Relaxed point defects in HfMgAg2O4 (C2/c)

Each is one defect in a periodic cell, named by the atoms that it adds and removes. Nearby atoms may have rearranged, and its site needn't be the most stable one. Unless it was free, the lattice is the bulk crystal's, which may come from another functional.

O in place of one Hf atom (Ag20Hf9Mg10O41, charge -4), loosely relaxed in r2SCAN:
80
Lattice="-8.0797 -3.1679 5.2279 3.3582 -3.1679 10.5035 -6.5058 9.5038 -0.0159" pbc="T T T"
Ag -3.837 2.819 1.323
Mg -6.919 7.125 1.279
O -8.273 8.486 1.935
O -1.522 2.217 2.081
O -6.404 0.836 3.241
O -6.445 3.896 3.317
O -6.423 7.084 3.328
Hf -1.139 -0.822 3.797
Ag -4.438 0.747 3.905
Hf -7.673 2.227 3.945
Mg -7.69 5.581 3.918
Ag -10.853 7.092 3.929
Ag -4.448 7.098 3.905
Ag -4.458 3.884 4.03
O -8.906 0.74 4.461
O -8.918 3.909 4.493
O -8.878 7.135 4.547
O -2.45 0.707 4.574
O -2.466 3.895 4.627
O -6.901 -0.656 5.692
O -13.554 5.272 5.888
O -0.7 -0.791 6.034
O -7.258 2.403 5.971
O -7.155 5.533 5.951
Ag -11.869 2.608 6.438
Mg -1.883 -2.384 6.544
Ag -5.105 -0.809 6.465
Mg -8.268 0.379 6.503
Hf -8.449 4.074 6.546
Ag -5.167 5.524 6.542
Hf -1.923 0.818 6.558
Ag -5.233 2.31 6.584
Mg -1.97 3.915 6.591
Ag -11.65 5.595 6.563
O -3.229 2.28 7.15
O -9.952 2.867 7.138
O -3.165 5.518 7.11
O -9.633 5.634 7.128
O -3.164 -0.796 7.18
O -10.152 0.476 7.212
O -1.495 0.729 8.631
O -7.985 0.816 8.558
O -8.012 3.849 8.561
O -1.443 -2.379 8.652
O -7.953 -2.464 8.934
Hf -9.429 2.162 8.976
Ag 0.563 -2.4 9.14
Ag -6.011 0.748 9.125
Ag -5.969 -2.43 9.235
Mg -9.121 -0.863 9.224
Hf -2.731 -0.926 9.18
Ag 0.528 0.747 9.212
Mg -2.77 2.405 9.159
Ag -6.011 3.912 9.165
Mg -9.23 5.509 9.151
Hf -2.739 5.52 9.322
O 2.55 -2.432 9.476
O -3.972 -2.417 9.733
O -4.024 0.697 9.749
O -10.525 3.877 9.721
O -4.022 3.953 9.719
O -8.8 2.355 11.056
O -2.277 -4.031 11.173
O -2.377 -0.826 11.218
O -2.394 2.295 11.185
O -8.796 -0.815 11.262
Ag -6.829 2.355 11.743
Ag -6.758 -3.992 11.81
Ag -0.303 -4.038 11.763
Mg -3.53 -2.47 11.774
Ag -6.812 -0.814 11.803
Hf -3.618 0.834 11.799
Hf -10.019 3.936 11.751
O -4.737 -4.024 12.317
O -4.827 -0.807 12.403
O -4.853 2.292 12.389
O -9.476 3.844 13.743
O -9.582 0.768 13.794
Mg -4.291 -4.038 14.406
Ag -7.587 0.781 14.371

O in place of one Hf atom (Ag20Hf9Mg10O41, charge -1, atomic moments summing to 0.9 μB), loosely relaxed in r2SCAN:
80
Lattice="-8.0797 -3.1679 5.2279 3.3582 -3.1679 10.5035 -6.5058 9.5038 -0.0159" pbc="T T T"
Ag -3.511 2.186 1.143
Mg -6.902 7.164 1.299
O -1.459 2.372 1.843
O -1.779 -0.945 1.958
O -6.414 3.9 3.348
O -6.486 0.768 3.389
O -6.423 7.132 3.355
Hf -1.164 -0.817 3.822
Ag -4.475 0.746 3.921
Hf -7.703 2.308 3.905
Ag -4.395 3.913 3.934
Mg -7.694 5.611 3.923
Ag -10.924 7.146 3.946
Ag -4.437 7.11 3.916
O -8.984 0.845 4.51
O -2.464 0.79 4.502
O -8.95 3.933 4.506
O -2.389 3.942 4.465
O -8.938 7.156 4.532
O -7.228 2.429 5.949
O -13.616 5.397 5.882
O -7.439 -0.795 6.001
O -0.784 -0.765 6.012
O -7.21 5.529 5.97
Mg -1.99 -2.367 6.534
O -8.487 -1.666 6.542
Mg -8.484 0.916 6.54
Hf -2.001 0.863 6.524
Ag -11.73 2.406 6.504
Hf -8.483 4.086 6.538
Ag -5.198 5.549 6.517
Ag 1.239 -0.775 6.557
Ag -5.23 2.389 6.572
Mg -1.985 3.944 6.585
Ag -11.717 5.517 6.564
Ag -5.383 -0.972 6.697
O -9.731 2.431 7.134
O -3.251 2.353 7.132
O -9.729 5.548 7.136
O -3.185 5.562 7.09
O -3.301 -0.737 7.162
O -1.534 -2.357 8.592
O -7.981 0.837 8.564
O -1.532 0.76 8.58
O -8.006 3.932 8.566
O -7.964 -2.412 8.925
Ag 0.465 -2.398 9.028
Hf -2.766 -0.86 9.175
Mg -9.12 -0.794 9.215
Ag -5.995 0.805 9.157
Ag 0.462 0.815 9.2
Hf -9.253 2.311 9.186
Mg -2.751 2.439 9.167
Ag -6.003 3.951 9.189
Mg -9.268 5.573 9.176
Ag -5.997 -2.399 9.323
Hf -2.787 5.524 9.297
O 2.428 -2.413 9.415
O -10.504 3.919 9.747
O -3.998 -2.355 9.766
O -4.005 0.753 9.789
O -4.025 3.961 9.754
O -2.299 -3.977 11.219
O -2.247 -0.771 11.218
O -2.271 2.345 11.208
O -8.77 2.429 11.187
O -8.815 -0.791 11.266
Ag -0.323 -4.019 11.796
Mg -3.524 -2.407 11.802
Ag -6.804 -0.768 11.805
Hf -3.497 0.886 11.806
Ag -6.768 2.394 11.832
Hf -10.069 4.027 11.818
O -4.818 -3.95 12.308
O -4.771 -0.76 12.385
O -4.772 2.321 12.394
O -9.607 0.832 13.798
O -9.579 3.969 13.83
Mg -4.497 -3.963 14.368
Ag -7.622 0.818 14.39

O in place of one Hf atom (Ag20Hf9Mg10O41, charge -3, atomic moments summing to 0.9 μB), loosely relaxed in r2SCAN:
80
Lattice="-8.0797 -3.1679 5.2279 3.3582 -3.1679 10.5035 -6.5058 9.5038 -0.0159" pbc="T T T"
Ag -3.758 2.354 1.236
Mg -6.9 7.138 1.293
O -1.919 2.78 1.983
O -8.297 8.47 1.952
O -6.442 0.831 3.268
O -6.431 3.909 3.321
O -6.418 7.089 3.347
Hf -1.157 -0.845 3.813
Ag -4.459 0.757 3.886
Hf -7.684 2.269 3.908
Ag -4.418 3.923 3.948
Mg -7.69 5.583 3.923
Ag -10.892 7.112 3.945
Ag -4.438 7.102 3.909
O -8.97 0.834 4.493
O -2.449 0.765 4.499
O -8.945 3.927 4.498
O -2.425 3.964 4.534
O -8.911 7.124 4.552
O -7.036 -0.499 5.768
O -7.218 2.461 5.936
O -13.593 5.325 5.891
O -0.768 -0.799 6.041
O -7.196 5.506 5.973
Mg -1.946 -2.394 6.546
Ag -5.212 -0.767 6.498
Mg -8.342 0.742 6.533
Hf -1.945 0.85 6.51
Ag -11.735 2.399 6.492
Hf -8.486 4.057 6.535
Ag -5.192 5.539 6.534
Ag 1.261 -0.799 6.576
Ag -5.215 2.374 6.56
Mg -1.989 3.939 6.583
Ag -11.695 5.522 6.565
O -8.946 -1.344 7.035
O -3.237 -0.766 7.146
O -3.231 2.319 7.126
O -9.728 2.447 7.12
O -3.181 5.548 7.094
O -9.702 5.553 7.14
O -1.502 -2.36 8.617
O -1.52 0.746 8.585
O -7.991 0.832 8.583
O -8.008 3.915 8.567
O -7.95 -2.5 9.047
Ag 0.503 -2.385 9.12
Hf -2.774 -0.883 9.144
Mg -9.089 -0.839 9.149
Ag -6 0.772 9.129
Ag 0.481 0.781 9.202
Hf -9.292 2.279 9.153
Mg -2.744 2.425 9.155
Ag -5.998 3.942 9.176
Mg -9.242 5.553 9.171
Ag -5.972 -2.426 9.268
Hf -2.776 5.532 9.319
O 2.491 -2.424 9.449
O -3.985 -2.387 9.728
O -10.509 3.917 9.736
O -4.015 3.943 9.74
O -4.012 0.75 9.753
O -2.304 -3.991 11.2
O -8.817 -0.778 11.236
O -2.372 -0.802 11.193
O -2.292 2.299 11.206
O -8.778 2.422 11.162
Ag -0.321 -4.012 11.776
Mg -3.561 -2.426 11.772
Ag -6.824 -0.775 11.787
Hf -3.566 0.867 11.792
Ag -6.79 2.402 11.81
Hf -10.071 4.013 11.814
O -4.796 -3.966 12.334
O -4.823 -0.761 12.385
O -4.803 2.315 12.387
O -9.598 0.806 13.79
O -9.531 3.91 13.794
Ag -7.614 0.799 14.381
Mg -4.403 -3.991 14.459

Ag in place of one O atom (Ag21Hf10Mg10O39, charge +1), loosely relaxed in r2SCAN:
80
Lattice="-8.0797 -3.1679 5.2279 3.3582 -3.1679 10.5035 -6.5058 9.5038 -0.0159" pbc="T T T"
Hf -0.457 0.818 1.274
Ag -3.647 2.363 1.319
Mg -6.873 7.087 1.299
O -1.673 -0.787 1.883
O -1.638 2.388 1.916
O -6.475 0.774 3.301
O -6.384 3.891 3.345
O -6.42 7.129 3.345
Hf -7.684 2.3 3.849
Hf -1.205 -0.937 3.934
Ag -4.502 0.729 3.874
Ag -4.355 3.944 3.935
Mg -7.659 5.534 3.914
Ag -4.412 7.05 3.892
Mg -1.448 2.26 3.961
Ag -10.954 7.09 3.951
O -8.981 0.8 4.374
O -2.519 0.664 4.517
O -8.94 3.908 4.496
O -2.303 4.004 4.454
O -8.949 7.085 4.49
O -7.283 -0.826 5.932
O -0.745 -0.783 5.948
O -7.258 2.371 5.894
O -13.736 5.599 5.931
O -7.208 5.503 5.953
Mg -8.645 0.775 6.314
Ag -5.203 -0.835 6.36
Hf -8.443 4.019 6.519
Ag -11.726 5.53 6.541
Ag -5.212 5.542 6.498
Mg -1.983 -2.427 6.558
Ag 1.256 -0.801 6.567
Hf -2.006 0.84 6.569
Ag -5.27 2.31 6.639
Ag -11.659 2.361 6.567
Mg -1.954 3.907 6.553
O -3.25 -0.797 7.13
O -3.236 2.349 7.123
O -9.735 5.476 7.1
O -3.216 5.56 7.129
O -9.619 2.32 7.213
Ag -7.061 -0.146 8.337
O -8.055 -2.458 8.55
O -1.521 -2.354 8.585
O -1.512 0.721 8.561
O -7.984 3.987 8.566
Ag 0.464 -2.329 9.144
Ag 0.477 0.771 9.111
Ag -5.967 4.268 9.127
Mg -9.252 5.579 9.143
Ag -6.027 -2.595 9.235
Hf -2.813 -0.881 9.172
Hf -9.151 2.377 9.245
Mg -2.713 2.382 9.18
Hf -2.747 5.436 9.16
Ag -5.959 1.63 9.631
O -4.027 -2.398 9.742
O -10.457 3.86 9.734
O 2.469 -2.435 9.756
O -3.895 0.781 9.79
O -3.993 3.967 9.766
O -2.308 -3.991 11.209
O -8.854 -0.864 11.163
O -2.283 -0.807 11.207
O -2.218 2.386 11.247
O -8.783 2.417 11.27
Ag -6.789 -0.713 11.595
Ag -0.323 -3.955 11.783
Mg -3.564 -2.406 11.773
Hf -3.463 0.873 11.79
Hf -10.058 4.047 11.806
Ag -6.813 2.444 12.062
O -4.827 -3.992 12.344
O -4.788 -0.72 12.341
O -4.749 2.34 12.387
O -9.573 0.789 13.82
O -9.603 3.927 13.825
Mg -4.37 -3.948 14.379
Ag -7.588 0.745 14.409

Ag in place of one O atom (Ag21Hf10Mg10O39, charge +3), loosely relaxed in r2SCAN:
80
Lattice="-8.0797 -3.1679 5.2279 3.3582 -3.1679 10.5035 -6.5058 9.5038 -0.0159" pbc="T T T"
Ag -3.622 2.397 1.336
Ag -3.636 5.511 1.28
Mg -6.93 7.083 1.278
O -1.661 -0.74 1.904
O -1.597 2.409 1.953
O -6.457 0.782 3.311
O -6.434 3.902 3.32
O -6.489 7.08 3.297
Hf -1.204 -0.95 3.946
Ag -4.492 0.722 3.882
Hf -7.689 2.287 3.852
Ag -4.414 3.921 3.907
Mg -7.718 5.517 3.894
Ag -4.529 7.011 3.881
Ag -10.93 7.062 3.947
Mg -1.499 2.224 3.955
O -8.963 0.783 4.378
O -2.372 3.953 4.449
O -2.521 0.636 4.543
O -8.95 3.878 4.51
O -8.946 7.078 4.507
O -7.242 2.339 5.936
O -13.74 5.581 5.934
O -0.713 -0.787 5.955
O -7.202 5.477 5.958
O -7.234 -0.757 6.071
Mg -8.636 0.758 6.306
Ag -5.157 -0.807 6.376
Hf -8.482 -2.34 6.544
Mg -1.958 3.917 6.538
Hf -8.442 4.01 6.516
Ag -11.722 5.505 6.54
Ag -5.202 5.549 6.499
Mg -1.964 -2.446 6.559
Ag 1.279 -0.818 6.608
Hf -1.967 0.823 6.573
Ag -5.229 2.333 6.55
O -3.209 -0.799 7.129
O -3.224 2.335 7.115
O -9.727 5.453 7.121
O -3.2 5.582 7.129
O -9.666 2.289 7.161
O -8.024 -2.427 8.606
O -1.474 -2.383 8.586
Ag -6.704 -0.3 8.604
O -1.497 0.735 8.574
O -8.066 3.866 8.598
Ag 0.491 0.784 9.135
Ag -6.084 4.481 9.13
Ag 0.508 -2.232 9.175
Hf -2.756 -0.909 9.17
Mg -2.657 2.38 9.164
Hf -9.523 2.499 9.195
Hf -2.777 5.439 9.169
Mg -9.242 5.59 9.154
Ag -5.989 -2.785 9.298
Ag -5.646 1.956 9.425
O -3.993 -2.397 9.741
O -3.958 0.71 9.746
O -4.064 3.977 9.73
O 2.514 -2.379 9.8
O -10.627 3.977 9.786
O -8.821 -0.839 11.107
O -8.813 2.412 11.12
O -2.282 -3.996 11.202
O -2.272 -0.779 11.204
O -2.285 2.374 11.202
Ag -6.8 -0.775 11.622
Ag -0.309 -3.928 11.813
Mg -3.552 -2.407 11.774
Hf -3.499 0.855 11.788
Ag -6.854 2.39 11.874
Hf -10.01 4.067 11.874
O -4.81 -0.752 12.338
O -4.832 2.314 12.325
O -4.798 -3.995 12.363
O -9.579 0.813 13.81
O -9.583 3.922 13.861
Mg -4.342 -3.938 14.402
Ag -7.592 0.755 14.397

Ag in place of one O atom (Ag21Hf10Mg10O39, charge -1), loosely relaxed in r2SCAN:
80
Lattice="-8.0797 -3.1679 5.2279 3.3582 -3.1679 10.5035 -6.5058 9.5038 -0.0159" pbc="T T T"
Hf -0.605 0.896 1.108
Ag -3.612 2.436 1.271
Mg -6.886 7.127 1.272
O -1.632 2.398 1.929
O -1.576 -0.7 1.955
O -6.455 3.948 3.311
O -6.465 7.084 3.295
O -6.374 0.866 3.354
Ag -4.379 0.816 3.886
Hf -7.715 2.3 3.872
Mg -1.269 2.49 3.932
Ag -4.463 3.997 3.919
Mg -7.705 5.549 3.877
Ag -10.92 7.079 3.89
Ag -4.452 7.107 3.89
Hf -1.122 -0.936 3.993
O -2.358 0.786 4.421
O -8.94 7.132 4.442
O -8.943 0.82 4.466
O -8.964 3.929 4.457
O -2.476 4.037 4.478
O -7.304 -0.811 5.869
O -7.258 2.433 5.926
O -7.266 5.534 5.92
O -13.788 5.601 5.864
O -0.921 -0.768 5.992
Mg -2.061 -2.393 6.528
Ag -5.335 -0.782 6.508
Mg -8.464 0.789 6.515
Hf -2.017 0.89 6.513
Ag -11.751 2.416 6.476
Ag -5.267 2.407 6.544
Mg -2.005 3.951 6.515
Hf -8.514 4.064 6.495
Ag -5.245 5.534 6.483
Ag -11.807 5.613 6.582
O -3.348 -0.712 7.139
O -9.75 2.423 7.092
O -3.288 2.383 7.099
O -9.784 5.53 7.076
O -3.207 5.586 7.083
Ag 0.987 -1.221 7.199
O -1.546 -2.342 8.512
Ag -6.988 -2.172 8.547
O -1.54 0.784 8.539
O -8.021 3.948 8.518
O -8.028 0.853 8.556
Hf -2.797 -0.871 9.14
Ag -6.04 0.734 9.144
Hf -9.274 2.337 9.13
Mg -2.787 2.397 9.137
Hf -2.739 5.447 9.122
Mg -9.248 5.596 9.133
Ag 0.481 0.814 9.163
Ag -6.015 3.945 9.156
Ag 0.339 -2.53 9.464
O 2.529 -2.406 9.595
O -4.033 0.769 9.749
O -10.481 3.953 9.73
O -4.02 3.985 9.725
O -3.881 -2.358 9.796
Ag -5.806 -3.156 10.542
O -2.197 -4.012 11.194
O -8.878 -0.772 11.182
O -2.263 -0.69 11.192
O -8.781 2.401 11.154
O -2.301 2.386 11.178
Ag -6.828 -0.81 11.714
Ag -0.227 -4.013 11.828
Mg -3.334 -2.382 11.813
Hf -3.553 0.894 11.77
Ag -6.788 2.366 11.767
Hf -10.021 4.055 11.762
O -4.804 2.383 12.339
O -4.623 -3.923 12.386
O -4.774 -0.723 12.368
O -9.599 0.777 13.767
O -9.538 3.88 13.79
Ag -7.606 0.757 14.327
Mg -4.28 -3.914 14.359

Ag in place of one O atom (Ag21Hf10Mg10O39, charge -3), loosely relaxed in r2SCAN:
80
Lattice="-8.0797 -3.1679 5.2279 3.3582 -3.1679 10.5035 -6.5058 9.5038 -0.0159" pbc="T T T"
Ag -3.576 2.493 1.28
Mg -6.919 7.149 1.255
O -1.626 -0.583 1.866
O -1.589 2.396 1.887
O -6.758 7.163 3.25
O -6.478 3.982 3.317
O -6.401 0.877 3.355
Ag -4.608 6.572 3.631
Hf -1.421 -0.949 3.923
Ag -4.435 0.845 3.901
Hf -7.727 2.325 3.866
Ag -4.472 3.878 3.947
Mg -7.77 5.561 3.874
Ag -11.027 7.062 3.996
O -2.44 0.877 4.43
O -8.922 0.847 4.502
O -8.989 3.939 4.464
O -2.467 4.043 4.483
O -9.091 7.063 4.518
O -13.813 5.607 5.823
O -0.992 -0.77 5.866
O -7.232 -0.732 5.853
O -7.212 2.471 5.903
O -7.251 5.564 5.89
Hf -8.458 -2.243 6.391
Ag -11.742 2.496 6.428
Ag -5.2 5.75 6.363
Mg -8.437 0.832 6.523
Hf -1.954 0.925 6.526
Ag -5.247 2.416 6.539
Mg -1.993 3.965 6.522
Hf -8.498 4.099 6.509
Mg -2.036 -2.386 6.552
Ag -5.302 -0.833 6.602
Ag 1.029 -0.889 7.084
O -9.683 2.434 7.074
O -3.284 2.385 7.109
O -9.683 5.557 7.123
O -3.181 5.639 7.081
O -3.306 -0.72 7.162
Ag -11.942 5.543 7.238
O -1.488 -2.307 8.546
O -7.955 3.937 8.507
O -1.571 0.819 8.561
O -8.026 0.891 8.56
Ag -7.055 -2.2 8.816
Hf -9.317 2.371 9.12
Mg -2.811 2.398 9.14
Ag -6.001 3.92 9.133
Hf -2.788 5.456 9.119
Ag 0.45 -2.436 9.234
Hf -2.791 -0.854 9.156
Mg -9.343 -0.645 9.157
Ag -6.067 0.685 9.186
Mg -9.15 5.613 9.153
O 2.494 -2.363 9.686
O -4.048 3.977 9.719
O -3.863 -2.347 9.808
O -4.051 0.743 9.752
O -10.258 4.024 9.815
Ag -5.584 -3.826 10.134
O -2.357 2.395 11.147
O -2.142 -3.92 11.235
O -8.899 -0.736 11.187
O -2.224 -0.662 11.197
O -8.766 2.348 11.176
Ag -6.713 -1.438 11.471
Ag -0.221 -3.858 11.799
Mg -3.421 -2.348 11.809
Hf -3.556 0.895 11.779
Ag -6.807 2.306 11.762
Hf -9.907 4.069 11.802
O -4.851 2.349 12.314
O -4.548 -3.949 12.39
O -4.721 -0.727 12.372
O -9.626 0.801 13.792
O -9.582 3.889 13.869
Mg -4.311 -3.881 14.355
Ag -7.592 -2.29 14.391
Ag -7.634 0.762 14.354

Ag in place of one O atom (Ag21Hf10Mg10O39, charge +2, atomic moments summing to 0.7 μB), loosely relaxed in r2SCAN:
80
Lattice="-8.0797 -3.1679 5.2279 3.3582 -3.1679 10.5035 -6.5058 9.5038 -0.0159" pbc="T T T"
Hf -0.424 0.825 1.29
Ag -3.632 2.381 1.325
Mg -6.897 7.085 1.287
O -1.666 -0.762 1.893
O -1.614 2.4 1.936
O -6.475 0.779 3.301
O -6.418 3.895 3.33
O -6.455 7.109 3.321
Hf -1.209 -0.941 3.937
Ag -4.513 0.709 3.888
Mg -1.535 2.243 3.95
Hf -7.696 2.292 3.852
Ag -4.401 3.936 3.919
Mg -7.69 5.526 3.901
Ag -4.472 7.024 3.881
Ag -10.941 7.078 3.953
O -8.972 0.792 4.389
O -2.535 0.64 4.53
O -8.945 3.896 4.504
O -2.36 3.984 4.456
O -8.945 7.081 4.497
O -7.237 2.358 5.913
O -13.735 5.589 5.934
O -7.262 -0.797 5.976
O -0.731 -0.784 5.95
O -7.199 5.494 5.952
Mg -8.604 0.762 6.325
Ag -5.222 -0.796 6.456
Ag -11.676 2.348 6.536
Mg -1.952 3.911 6.546
Hf -8.432 4.017 6.514
Ag -11.718 5.516 6.532
Ag -5.201 5.55 6.497
Mg -1.977 -2.435 6.555
Ag 1.268 -0.81 6.582
Hf -1.989 0.829 6.566
Ag -5.229 2.35 6.555
O -3.241 -0.788 7.136
O -3.224 2.346 7.115
O -9.726 5.464 7.106
O -3.202 5.572 7.131
O -9.628 2.302 7.183
O -8.035 -2.437 8.58
O -1.494 -2.362 8.576
Ag -6.99 -0.278 8.638
O -1.496 0.727 8.559
O -8.02 3.938 8.583
Ag 0.489 0.78 9.126
Ag -6.019 4.405 9.146
Mg -9.239 5.588 9.145
Ag -5.988 -2.73 9.245
Ag 0.488 -2.268 9.153
Hf -2.78 -0.893 9.176
Hf -9.348 2.445 9.219
Mg -2.681 2.378 9.177
Hf -2.762 5.431 9.167
Ag -5.777 1.803 9.408
O -4.001 -2.4 9.74
O -4.026 3.962 9.749
O 2.488 -2.414 9.776
O -3.905 0.76 9.765
O -10.54 3.912 9.756
O -8.84 -0.85 11.119
O -2.291 -3.994 11.203
O -2.277 -0.796 11.21
O -8.788 2.411 11.196
O -2.241 2.381 11.232
Ag -6.804 -0.76 11.632
Ag -0.315 -3.94 11.804
Mg -3.558 -2.408 11.773
Hf -3.48 0.869 11.785
Hf -10.023 4.058 11.849
Ag -6.813 2.398 11.921
O -4.803 -0.735 12.337
O -4.811 -3.998 12.351
O -4.785 2.33 12.355
O -9.574 0.798 13.814
O -9.592 3.921 13.846
Mg -4.354 -3.943 14.4
Ag -7.587 0.757 14.397

Ag in place of one O atom (Ag21Hf10Mg10O39, charge -2, atomic moments summing to 0.8 μB), relaxed in r2SCAN:
80
Lattice="-8.0797 -3.1679 5.2279 3.3582 -3.1679 10.5035 -6.5058 9.5038 -0.0159" pbc="T T T"
Ag -3.595 2.471 1.286
Mg -6.925 7.144 1.258
O -1.628 -0.61 1.884
O -1.612 2.4 1.891
O -6.478 3.966 3.316
O -6.689 7.146 3.254
O -6.409 0.869 3.357
Ag -4.569 6.6 3.663
Hf -1.34 -0.943 3.938
Ag -4.437 0.828 3.902
Hf -7.729 2.321 3.871
Mg -1.285 2.514 3.924
Mg -7.761 5.561 3.875
Ag -4.476 3.875 3.954
Ag -11.002 7.081 3.969
O -2.435 0.848 4.434
O -8.944 0.837 4.486
O -8.987 3.939 4.465
O -2.472 4.043 4.489
O -9.056 7.096 4.506
O -0.946 -0.759 5.905
O -7.248 -0.746 5.865
O -7.238 2.458 5.911
O -13.8 5.611 5.854
O -7.265 5.558 5.903
Hf -8.504 -2.243 6.392
Ag -11.743 2.447 6.433
Ag -5.216 5.7 6.397
Mg -8.452 0.823 6.525
Hf -1.991 0.918 6.519
Ag -5.261 2.418 6.546
Mg -1.989 3.961 6.528
Hf -8.511 4.095 6.509
Mg -2.039 -2.385 6.551
Ag -5.303 -0.811 6.58
Ag 1.059 -0.889 7.038
O -9.718 2.436 7.088
O -3.285 2.391 7.11
Ag -11.928 5.593 7.141
O -9.713 5.553 7.128
O -3.193 5.625 7.099
O -3.305 -0.722 7.161
O -1.477 -2.314 8.539
O -1.539 0.814 8.55
O -7.965 3.936 8.513
O -8.026 0.881 8.561
Ag -7.061 -2.154 8.794
Hf -9.298 2.362 9.134
Mg -2.797 2.403 9.143
Ag -5.997 3.924 9.14
Hf -2.762 5.453 9.133
Ag 0.459 -2.442 9.211
Hf -2.772 -0.853 9.158
Ag -6.052 0.719 9.166
Mg -9.142 5.605 9.159
O 2.494 -2.378 9.679
O -4.033 0.756 9.746
O -4.034 3.982 9.726
O -3.842 -2.343 9.806
O -10.318 4.007 9.791
Ag -5.557 -3.762 10.094
O -2.172 -3.947 11.24
O -8.884 -0.763 11.182
O -2.235 -0.664 11.202
O -8.777 2.365 11.182
O -2.335 2.391 11.169
Ag -6.724 -1.315 11.468
Ag -0.235 -3.886 11.802
Mg -3.42 -2.352 11.813
Hf -3.565 0.893 11.778
Ag -6.808 2.331 11.767
Hf -9.957 4.064 11.793
O -4.845 2.357 12.318
O -4.608 -3.942 12.393
O -4.74 -0.735 12.366
O -9.612 0.795 13.791
O -9.577 3.899 13.851
Ag -7.622 0.766 14.345
Mg -4.304 -3.889 14.365
Ag -7.598 -2.304 14.405

Ag in place of one Mg atom (Ag21Hf10Mg9O40, charge -1), loosely relaxed in r2SCAN:
80
Lattice="-8.0797 -3.1679 5.2279 3.3582 -3.1679 10.5035 -6.5058 9.5038 -0.0159" pbc="T T T"
Ag -3.724 5.625 1.283
Mg -6.912 7.098 1.288
Ag -3.699 2.33 1.364
O -1.624 -0.805 1.897
O -1.783 2.116 2.022
O -6.405 0.814 3.335
O -6.439 3.956 3.287
O -6.43 7.129 3.34
Hf -1.172 -0.883 3.924
Ag -4.417 0.77 3.914
Hf -7.662 2.299 3.92
Ag -4.447 3.962 3.935
Mg -7.691 5.572 3.915
Ag -10.932 7.106 3.919
Ag -4.439 7.119 3.912
Mg -1.197 2.374 3.972
O -8.953 3.923 4.496
O -2.461 3.967 4.52
O -8.94 7.155 4.489
O -2.423 0.724 4.563
O -7.063 -1.057 5.825
O -7.075 2.682 5.858
O -13.742 5.523 5.934
O -0.694 -0.757 5.97
O -7.241 5.594 5.954
Hf -8.464 -2.297 6.538
Ag -5.151 -0.847 6.491
Ag -8.428 0.757 6.547
Hf -8.486 4.084 6.533
Ag -5.242 5.581 6.519
Mg -1.957 -2.378 6.556
Hf -1.94 0.865 6.578
Ag -5.152 2.462 6.554
Mg -1.965 3.938 6.556
Ag -11.724 5.565 6.552
O -3.191 2.352 7.147
O -9.717 5.6 7.121
O -3.233 5.579 7.141
O -3.188 -0.756 7.157
O -9.876 2.66 7.201
O -7.988 -2.428 8.581
O -1.492 -2.358 8.613
O -1.505 0.752 8.618
O -8.008 3.916 8.569
O -8.008 0.785 8.861
Hf -9.294 2.288 9.143
Ag -5.99 -2.402 9.194
Ag 0.498 -2.396 9.17
Hf -2.747 -0.883 9.188
Ag -6.002 0.763 9.207
Ag 0.5 0.764 9.154
Mg -2.759 2.395 9.172
Ag -6.01 3.942 9.18
Hf -2.758 5.455 9.18
Mg -9.258 5.565 9.16
O -3.998 0.751 9.739
O -4.018 3.965 9.735
O -4 -2.365 9.764
O 2.494 -2.424 9.773
O -10.518 3.945 9.765
O -2.275 -3.975 11.218
O -8.792 -0.815 11.235
O -2.31 -0.747 11.214
O -8.821 2.412 11.2
O -2.327 2.361 11.193
Ag -6.769 -3.951 11.812
Ag -0.276 -3.961 11.786
Mg -3.538 -2.399 11.804
Ag -6.792 -0.783 11.78
Hf -3.576 0.881 11.788
Ag -6.813 2.388 11.803
Hf -10.035 4.033 11.774
O -4.771 -3.979 12.356
O -4.781 -0.746 12.367
O -4.82 2.368 12.375
O -9.586 0.804 13.825
O -9.572 3.889 13.796
Mg -4.303 -3.958 14.383
Ag -7.593 0.78 14.386
O -5.575 -2.378 14.733

Ag in place of one Hf atom (Ag21Hf9Mg10O40, charge -3), loosely relaxed in r2SCAN:
80
Lattice="-8.0797 -3.1679 5.2279 3.3582 -3.1679 10.5035 -6.5058 9.5038 -0.0159" pbc="T T T"
Ag -3.65 5.545 1.275
Mg -6.887 7.095 1.297
Ag -3.662 2.444 1.361
O -1.784 2.618 2.031
O -8.285 8.452 1.957
O -6.444 0.837 3.268
O -6.43 3.919 3.333
O -6.404 7.113 3.357
Hf -1.148 -0.841 3.859
Ag -4.461 0.768 3.885
Hf -7.686 2.279 3.916
Mg -7.679 5.588 3.929
Ag -4.415 3.936 3.952
Ag -10.888 7.12 3.955
O -2.467 0.735 4.541
O -8.97 0.842 4.463
O -8.941 3.939 4.504
O -2.432 4.002 4.568
O -8.904 7.13 4.556
O -7.099 -0.553 5.808
O -7.229 2.456 5.935
O -13.583 5.297 5.868
O -0.753 -0.781 6.032
O -7.189 5.516 5.973
Ag -8.482 -2.306 6.54
Ag -5.221 -0.723 6.488
Mg -8.477 0.689 6.536
Hf -1.959 0.863 6.542
Hf -8.469 4.053 6.543
Ag -5.184 5.539 6.527
Mg -1.95 -2.39 6.555
Ag 1.277 -0.784 6.578
Ag -5.229 2.362 6.565
Mg -1.976 3.942 6.581
Ag -11.678 5.499 6.55
O -3.24 2.335 7.138
O -9.726 2.465 7.129
O -9.699 5.552 7.14
O -3.17 5.553 7.098
O -3.235 -0.759 7.163
O -1.506 -2.359 8.61
O -7.984 0.836 8.603
O -1.516 0.751 8.601
O -8 3.931 8.578
O -8.012 -2.412 8.946
Ag 0.505 -2.379 9.082
Mg -9.249 -0.784 9.139
Ag -6 0.766 9.139
Hf -9.266 2.275 9.149
Ag -12.501 3.947 9.142
Hf -2.759 -0.877 9.171
Ag 0.479 0.777 9.211
Mg -2.746 2.417 9.162
Ag -5.993 3.948 9.179
Mg -9.252 5.566 9.166
Ag -6.011 -2.378 9.269
Hf -2.753 5.508 9.261
O 2.511 -2.414 9.405
O -4.003 -2.364 9.743
O -10.496 3.927 9.74
O -4.006 3.955 9.739
O -4.007 0.749 9.769
O -2.301 -3.975 11.194
O -8.826 -0.786 11.243
O -2.294 -0.779 11.206
O -2.289 2.31 11.203
O -8.766 2.438 11.174
Ag -0.326 -4.017 11.782
Mg -3.544 -2.405 11.773
Ag -6.822 -0.771 11.775
Hf -3.53 0.85 11.801
Ag -6.771 2.399 11.815
Hf -10.059 4.03 11.802
O -4.783 -3.955 12.325
O -4.81 -0.753 12.378
O -4.779 2.312 12.39
O -9.586 0.8 13.786
O -9.524 3.915 13.794
Mg -4.343 -3.951 14.431
Ag -7.602 0.794 14.382
